Relaxed point defects in W11Mo5 (Pm)

Each is one defect in a periodic cell, named by the atoms that it adds and removes. Nearby atoms may have rearranged, and its site needn't be the most stable one. Unless it was free, the lattice is the bulk crystal's, which may come from another functional.

One interstitial H atom (HMo10W22), relaxed in r2SCAN with the lattice free:
33
Lattice="12.6753 0 -0.0006 -19.0129 -6.3431 0.0009 31.6896 0 -6.3403" pbc="T T T"
W 22.179 -3.172 -6.337
W 31.69 -3.172 -6.337
W 11.088 -4.759 -4.76
Mo 14.262 -4.814 -4.793
W 17.43 -4.759 -4.761
Mo 20.598 -4.751 -4.762
Mo 20.598 -1.594 -4.762
W 23.764 -1.586 -4.761
W 30.105 -1.586 -4.761
Mo 26.937 -1.53 -4.793
H 14.254 -3.172 -3.983
W 6.337 -6.342 -3.176
W 9.505 -6.342 -3.177
Mo 9.5 -3.172 -3.174
Mo 19.019 -3.172 -3.175
W 19.012 -0.003 -3.177
W 22.181 -0.003 -3.178
Mo 12.624 -3.172 -3.145
Mo 15.894 -3.172 -3.147
W -4.753 -4.757 -1.598
W -1.594 -4.761 -1.586
W 1.584 -4.764 -1.583
W 4.758 -4.761 -1.587
W 4.758 -1.583 -1.587
W 7.922 -1.588 -1.598
W 11.081 -1.583 -1.587
W 14.26 -1.581 -1.584
W -12.677 -6.336 -0.008
Mo -9.503 -6.336 -0.009
W -6.344 -3.172 -0.012
W -3.166 -3.172 -0.011
Mo 3.172 -0.008 -0.01
W 12.674 -0.009 -0.01

One interstitial He atom (HeMo20W44), relaxed in r2SCAN with the lattice free:
65
Lattice="6.3382 6.3418 6.3237 12.6764 0 12.6472 12.6922 0 -0.0135" pbc="T T T"
Mo 1.579 1.578 1.573
W 9.51 0 3.15
He 15.069 3.172 4.613
W 14.197 1.443 4.74
W 4.764 1.576 4.739
W 7.924 1.587 4.733
W 11.08 1.586 4.73
W 6.357 3.17 6.319
W 9.513 3.17 6.316
W 12.683 3.17 6.318
W 6.343 6.341 6.323
W 15.915 3.17 6.419
Mo 7.927 1.589 7.9
W 11.094 1.584 7.897
Mo 14.266 1.581 7.9
W 17.448 1.583 7.898
Mo 7.927 4.752 7.9
W 11.094 4.756 7.897
Mo 14.266 4.76 7.9
W 17.448 4.758 7.898
W 9.512 0.002 9.473
W 12.686 0 9.473
W 19.017 0.012 9.463
Mo 9.509 3.17 9.479
Mo 12.681 3.17 9.478
Mo 15.848 3.17 9.479
Mo 19.028 3.17 9.469
W 9.512 6.338 9.473
W 12.686 6.341 9.473
W 19.017 6.329 9.463
W 20.618 1.603 11.048
W 20.618 4.737 11.048
W 11.093 1.59 11.059
W 14.265 1.586 11.058
W 17.435 1.59 11.052
W 11.093 4.75 11.059
W 14.265 4.755 11.058
W 17.435 4.751 11.052
Mo 15.847 -0.001 12.636
W 19.016 0.012 12.642
Mo 22.203 0.006 12.639
W 12.678 3.17 12.64
W 15.844 3.17 12.624
W 19.027 3.17 12.632
W 22.198 3.17 12.634
W 12.682 6.341 12.647
Mo 15.847 6.341 12.637
W 19.016 6.328 12.642
Mo 22.203 6.334 12.639
W 17.444 1.58 14.208
Mo 20.612 1.59 14.216
W 23.778 1.584 14.215
Mo 14.255 4.763 14.22
W 17.444 4.76 14.208
Mo 20.612 4.75 14.216
W 23.778 4.757 14.215
Mo 15.936 3.17 15.659
Mo 19.044 3.17 15.797
Mo 22.2 3.17 15.797
Mo 25.359 3.17 15.786
W 22.187 6.34 15.797
W 17.441 4.764 17.387
W 20.601 4.753 17.381
W 23.756 4.755 17.378
W 26.873 4.898 17.387

One interstitial B atom (BMo20W44), relaxed in r2SCAN with the lattice free:
65
Lattice="6.3808 6.3315 6.3213 12.7616 0 12.6427 12.7682 0 -0.0043" pbc="T T T"
Mo 3.194 0.008 0.012
W 6.382 0.009 0.014
Mo 14.316 1.551 1.547
W 4.787 1.603 1.604
Mo 8.03 1.55 1.55
W 11.171 1.571 1.57
W 6.404 0.003 3.164
W 15.935 0.003 3.161
B 4.789 3.165 3.17
Mo 9.639 3.165 3.165
Mo 12.702 3.165 3.162
W 4.785 1.6 4.726
W 4.785 4.73 4.726
W 8.03 1.552 4.774
W 11.169 1.572 4.754
W 14.313 1.551 4.772
W 8.03 4.778 4.774
W 11.169 4.758 4.754
W 14.313 4.779 4.772
W 6.38 0.008 6.319
Mo 15.958 0.006 6.316
W 6.405 3.165 6.32
W 9.586 3.165 6.341
W 12.75 3.165 6.339
W 15.933 3.165 6.318
W 6.38 6.323 6.319
Mo 15.958 6.324 6.316
W 11.167 1.571 7.917
Mo 14.36 1.589 7.909
W 17.551 1.595 7.89
Mo 20.744 1.588 7.908
Mo 14.36 4.742 7.909
W 17.551 4.735 7.89
Mo 20.744 4.742 7.908
W 11.167 4.759 7.917
W 15.968 0.012 9.481
W 19.133 0.011 9.481
Mo 9.572 3.165 9.484
Mo 12.763 3.165 9.485
Mo 15.957 3.165 9.483
Mo 19.146 3.165 9.478
W 15.968 6.318 9.481
W 19.133 6.319 9.481
W 11.164 1.572 11.054
W 14.359 1.588 11.059
W 17.549 1.594 11.074
W 20.743 1.588 11.057
W 14.359 4.742 11.059
W 17.549 4.737 11.074
W 20.743 4.742 11.057
W 11.164 4.758 11.054
W 15.93 3.165 12.646
W 19.165 3.165 12.644
W 22.35 3.165 12.633
W 25.516 3.165 12.633
Mo 15.955 6.322 12.654
W 19.144 6.322 12.656
W 17.549 4.727 14.247
Mo 20.792 4.78 14.193
W 23.932 4.759 14.213
Mo 27.077 4.779 14.19
Mo 19.526 3.165 15.789
Mo 28.342 3.165 15.787
W 19.166 6.327 15.806
W 28.697 6.327 15.803

One interstitial Li atom (LiMo20W44), relaxed in r2SCAN with the lattice free:
65
Lattice="6.337 6.3732 6.3322 12.6741 0 12.6644 12.6795 0 -0.0033" pbc="T T T"
Mo 1.597 1.182 1.521
W 6.347 0 3.136
W 9.5 0 3.137
Mo 3.246 3.186 3.213
Mo 12.596 3.186 3.22
W 4.751 1.593 4.727
W 7.924 1.607 4.716
W 11.091 1.592 4.727
W 14.263 1.586 4.702
W 6.305 0.053 6.281
Mo 9.537 0.051 6.281
W 6.326 3.186 6.304
W 9.514 3.186 6.307
W 12.693 3.186 6.323
W 15.83 3.186 6.32
W 6.305 6.319 6.281
Mo 9.538 6.321 6.281
W 11.101 1.606 7.896
Mo 14.261 1.594 7.891
W 17.417 1.607 7.897
Mo 7.92 1.658 7.901
Mo 7.92 4.714 7.901
W 11.101 4.766 7.896
Mo 14.261 4.778 7.891
W 17.417 4.765 7.897
W 18.99 0.048 9.502
W 9.535 0.05 9.508
Mo 9.518 3.186 9.492
Mo 12.689 3.186 9.481
Mo 15.832 3.186 9.48
Mo 19.007 3.186 9.486
W 9.535 6.322 9.508
W 18.99 6.324 9.502
W 11.094 1.595 11.066
W 14.259 1.584 11.063
W 17.421 1.595 11.066
W 20.599 1.607 11.07
W 11.094 4.777 11.066
W 14.259 4.788 11.063
W 17.421 4.777 11.066
W 20.599 4.765 11.07
W 19.022 0 12.649
W 12.658 3.186 12.625
W 15.855 3.186 12.629
W 19.022 6.372 12.649
Mo 22.177 0 12.65
W 19.013 3.186 12.657
W 22.185 3.186 12.657
Mo 22.177 6.372 12.65
W 17.416 1.587 14.23
Mo 20.6 1.595 14.226
W 23.784 1.586 14.228
W 17.416 4.785 14.23
Mo 20.6 4.777 14.226
W 23.784 4.786 14.228
Mo 14.271 5.19 14.185
Li 26.919 3.186 14.409
Mo 19.022 3.186 15.794
Mo 22.171 3.186 15.794
W 19.021 6.372 15.801
W 22.174 6.372 15.802
W 17.425 4.779 17.391
W 20.598 4.765 17.381
W 23.765 4.78 17.391
W 26.937 4.786 17.367

One interstitial N atom (Mo20NW44), relaxed in r2SCAN with the lattice free:
65
Lattice="6.3177 6.3901 6.3125 12.6354 0 12.625 12.6452 0 -0.0075" pbc="T T T"
Mo 1.586 1.254 1.554
W 4.746 1.575 1.562
W 11.059 1.573 1.556
W 6.324 0 3.134
W 9.476 0 3.131
W 4.722 1.607 4.701
W 7.899 1.616 4.705
W 11.075 1.606 4.697
W 14.223 1.572 4.716
W 6.302 0.043 6.281
Mo 9.493 0.041 6.28
W 6.308 3.194 6.288
W 9.488 3.194 6.285
W 12.653 3.194 6.282
W 15.786 3.194 6.279
W 6.302 6.345 6.281
Mo 9.493 6.347 6.28
W 11.068 1.614 7.874
Mo 14.22 1.6 7.871
W 17.368 1.614 7.869
Mo 7.896 1.675 7.879
Mo 7.896 4.713 7.879
W 11.068 4.774 7.874
Mo 14.22 4.789 7.871
W 17.368 4.775 7.869
W 9.493 0.043 9.469
W 18.946 0.042 9.464
Mo 9.485 3.194 9.462
Mo 12.651 3.194 9.466
Mo 15.787 3.194 9.464
Mo 18.951 3.194 9.457
W 9.493 6.346 9.469
W 18.946 6.347 9.464
W 11.07 1.605 11.044
W 14.217 1.574 11.022
W 17.361 1.604 11.041
W 20.541 1.616 11.036
W 11.07 4.784 11.044
W 14.217 4.815 11.022
W 17.361 4.785 11.041
W 20.541 4.773 11.036
W 18.963 0 12.611
Mo 22.116 0 12.608
W 12.669 3.194 12.648
W 15.759 3.194 12.648
W 18.946 3.194 12.618
W 22.132 3.194 12.618
W 18.963 6.389 12.611
Mo 22.116 6.388 12.608
Mo 20.539 1.6 14.184
N 14.213 3.194 14.165
W 17.381 4.813 14.187
Mo 20.539 4.789 14.184
W 23.695 4.815 14.181
Mo 14.221 5.135 14.179
Mo 15.755 3.194 15.731
Mo 18.942 3.194 15.749
Mo 22.13 3.194 15.749
Mo 25.321 3.194 15.723
W 18.959 6.389 15.759
W 22.111 6.388 15.756
W 17.357 4.781 17.326
W 20.535 4.773 17.33
W 23.71 4.783 17.322
W 26.858 4.817 17.341

One interstitial O atom (Mo20OW44), relaxed in r2SCAN with the lattice free:
65
Lattice="6.3251 6.3837 6.3222 12.6502 0 12.6444 12.656 0 -0.0035" pbc="T T T"
Mo 14.251 1.306 1.598
W 6.333 0.04 3.151
W 9.49 0.04 3.151
W 4.734 1.645 4.723
W 7.912 1.648 4.729
W 11.088 1.645 4.72
W 14.242 1.622 4.735
W 12.661 0.036 6.322
Mo 15.819 0.036 6.321
W 6.321 0.065 6.313
Mo 9.501 0.064 6.314
W 6.32 3.228 6.312
W 9.499 3.228 6.311
W 12.669 3.228 6.319
W 15.805 3.228 6.323
W 11.081 1.645 7.897
Mo 14.239 1.634 7.897
W 17.393 1.645 7.895
Mo 7.91 1.707 7.907
Mo 7.91 4.749 7.907
W 11.081 4.811 7.897
Mo 14.239 4.822 7.897
W 17.393 4.811 7.895
W 12.658 0.032 9.473
W 15.816 0.032 9.473
W 9.504 0.078 9.497
W 18.973 0.076 9.493
Mo 9.497 3.228 9.488
Mo 12.666 3.228 9.479
Mo 15.811 3.228 9.483
Mo 18.977 3.228 9.484
W 9.504 6.378 9.497
W 18.973 6.38 9.493
W 14.236 1.606 11.036
W 14.236 4.85 11.036
W 11.078 1.634 11.065
W 17.389 1.635 11.065
W 20.564 1.647 11.067
W 11.078 4.822 11.065
W 17.389 4.821 11.065
W 20.564 4.809 11.067
W 12.646 0.007 12.636
Mo 15.826 0.009 12.636
W 18.986 0.036 12.644
Mo 22.144 0.037 12.643
W 12.639 3.228 12.616
W 15.82 3.228 12.629
W 18.976 3.228 12.649
W 22.149 3.228 12.651
O 14.205 3.228 13.969
W 17.404 1.621 14.225
Mo 20.565 1.637 14.219
W 23.722 1.618 14.221
W 17.404 4.835 14.225
Mo 20.565 4.819 14.219
W 23.722 4.838 14.221
Mo 26.901 5.15 14.242
Mo 15.841 3.228 15.829
Mo 18.985 3.228 15.787
Mo 22.143 3.228 15.79
Mo 25.295 3.228 15.813
W 17.384 4.811 17.367
W 20.562 4.808 17.374
W 23.738 4.811 17.364
W 26.892 4.834 17.379

One interstitial C atom (CMo20W44), relaxed in r2SCAN with the lattice free:
65
Lattice="6.3214 6.388 6.315 12.6427 0 12.63 12.6532 0 -0.0083" pbc="T T T"
Mo 1.587 1.248 1.55
W 4.745 1.574 1.562
W 11.07 1.572 1.557
W 6.329 -0.001 3.134
W 9.48 0 3.13
W 4.728 1.602 4.706
W 7.904 1.615 4.706
W 11.077 1.601 4.703
W 14.231 1.571 4.714
W 6.297 0.048 6.276
Mo 9.507 0.046 6.274
W 6.311 3.193 6.29
W 9.495 3.193 6.286
W 12.661 3.193 6.282
W 15.797 3.193 6.279
W 6.297 6.339 6.276
Mo 9.507 6.341 6.274
W 11.074 1.614 7.877
Mo 14.229 1.599 7.873
W 17.378 1.614 7.872
Mo 7.9 1.668 7.881
Mo 7.9 4.719 7.881
W 11.074 4.773 7.877
Mo 14.229 4.787 7.873
W 17.378 4.773 7.872
W 9.505 0.046 9.479
W 18.951 0.045 9.473
Mo 9.492 3.193 9.466
Mo 12.657 3.193 9.469
Mo 15.796 3.193 9.468
Mo 18.962 3.193 9.461
W 9.505 6.341 9.479
W 18.951 6.342 9.473
W 11.074 1.602 11.046
W 14.226 1.574 11.029
W 17.374 1.601 11.042
W 20.553 1.615 11.04
W 11.074 4.784 11.046
W 14.226 4.813 11.029
W 17.374 4.785 11.042
W 20.553 4.772 11.04
W 18.975 0 12.617
Mo 22.128 0 12.613
W 18.956 3.193 12.623
W 22.146 3.193 12.621
W 18.975 6.387 12.617
Mo 22.128 6.386 12.613
W 12.675 3.193 12.652
W 15.768 3.193 12.654
Mo 20.551 1.599 14.189
C 14.222 3.193 14.192
W 17.388 4.813 14.192
Mo 20.551 4.788 14.189
W 23.712 4.815 14.187
Mo 14.23 5.139 14.18
Mo 15.765 3.193 15.737
Mo 25.337 3.193 15.728
Mo 18.953 3.193 15.757
Mo 22.144 3.193 15.755
W 18.972 6.387 15.764
W 22.123 6.387 15.76
W 17.371 4.784 17.336
W 20.547 4.772 17.336
W 23.72 4.785 17.333
W 26.873 4.816 17.344

One interstitial P atom (Mo20PW44), relaxed in r2SCAN with the lattice free:
65
Lattice="6.3442 6.4079 6.3417 12.6884 0 12.6833 12.6951 0 -0.0045" pbc="T T T"
Mo 1.604 1.066 1.522
W 4.771 1.571 1.567
W 11.099 1.567 1.565
W 6.354 0 3.144
W 9.51 0 3.142
Mo 3.228 3.203 3.22
Mo 12.632 3.203 3.221
W 4.754 1.602 4.735
W 7.932 1.625 4.723
W 11.107 1.599 4.733
W 14.279 1.565 4.744
W 6.294 0.073 6.277
Mo 9.569 0.073 6.273
W 6.33 3.203 6.313
W 9.532 3.203 6.311
W 12.708 3.203 6.331
W 15.848 3.203 6.327
W 6.294 6.334 6.277
Mo 9.569 6.334 6.273
W 11.117 1.623 7.911
Mo 14.278 1.605 7.907
W 17.434 1.624 7.908
Mo 7.928 1.694 7.914
Mo 7.928 4.712 7.914
W 11.117 4.783 7.911
Mo 14.278 4.801 7.907
W 17.434 4.783 7.908
W 9.559 0.065 9.538
W 19 0.062 9.531
Mo 9.531 3.203 9.51
Mo 12.706 3.203 9.499
Mo 15.848 3.203 9.499
Mo 19.023 3.203 9.508
W 9.559 6.341 9.538
W 19 6.345 9.531
W 11.106 1.604 11.084
W 14.275 1.572 11.066
W 17.443 1.603 11.082
W 20.624 1.625 11.092
W 11.106 4.803 11.084
W 14.275 4.835 11.066
W 17.443 4.803 11.082
W 20.624 4.782 11.092
W 12.641 3.203 12.63
W 15.9 3.203 12.635
W 19.046 0.001 12.674
Mo 22.201 0.001 12.673
W 19.035 3.203 12.681
W 22.208 3.203 12.68
W 19.046 6.406 12.674
Mo 22.201 6.406 12.673
Mo 20.623 1.606 14.249
Mo 20.623 4.8 14.249
W 23.787 4.839 14.248
Mo 14.293 5.34 14.206
P 26.958 3.203 14.313
W 17.459 4.836 14.25
Mo 19.034 3.203 15.82
Mo 22.204 3.203 15.818
W 19.042 6.407 15.827
W 22.199 6.407 15.825
W 17.442 4.805 17.418
W 20.62 4.782 17.406
W 23.795 4.807 17.417
W 26.967 4.842 17.427

One interstitial F atom (FMo20W44), relaxed in r2SCAN with the lattice free:
65
Lattice="6.3505 6.3483 6.3465 12.7011 0 12.693 12.7073 0 -0.004" pbc="T T T"
W 6.373 0.001 0.008
Mo 9.547 0.002 0.008
Mo 1.61 1.359 1.479
Mo 7.96 1.587 1.584
W 6.372 0 3.17
W 9.54 -0.001 3.169
Mo 3.405 3.173 3.278
Mo 12.51 3.173 3.285
W 4.794 1.582 4.772
W 7.955 1.592 4.754
W 11.113 1.582 4.771
W 14.308 1.562 4.809
W 4.794 4.763 4.772
W 7.955 4.753 4.754
W 11.113 4.764 4.771
W 14.308 4.783 4.809
W 6.364 0.018 6.339
Mo 9.546 0.015 6.339
W 6.364 6.328 6.339
Mo 9.546 6.33 6.339
W 6.373 3.173 6.356
W 9.534 3.173 6.358
W 12.721 3.173 6.376
W 15.892 3.173 6.375
Mo 7.953 1.623 7.941
W 11.127 1.588 7.939
Mo 14.308 1.589 7.937
W 17.485 1.589 7.937
Mo 7.953 4.722 7.941
W 11.127 4.757 7.939
Mo 14.308 4.756 7.937
W 17.485 4.756 7.937
W 9.546 0.006 9.533
W 19.068 0.005 9.531
Mo 9.542 3.173 9.528
Mo 12.722 3.173 9.518
Mo 15.893 3.173 9.516
Mo 19.074 3.173 9.524
W 9.546 6.339 9.533
W 19.068 6.34 9.531
W 11.125 1.586 11.103
W 14.305 1.588 11.081
W 17.485 1.586 11.101
W 20.66 1.594 11.105
W 11.125 4.759 11.103
W 14.305 4.757 11.081
W 17.485 4.759 11.101
W 20.66 4.751 11.105
W 12.692 3.173 12.647
W 15.917 3.173 12.646
W 19.08 3.173 12.697
W 22.238 3.173 12.697
W 19.075 6.344 12.701
Mo 22.248 6.344 12.701
Mo 14.311 4.986 14.172
W 17.49 1.582 14.271
W 23.829 1.58 14.269
W 17.49 4.763 14.271
Mo 20.661 4.758 14.277
W 23.829 4.765 14.269
F 27.008 3.173 15.056
Mo 19.105 3.173 15.862
Mo 22.21 3.173 15.861
W 19.074 6.346 15.863
W 22.241 6.346 15.862
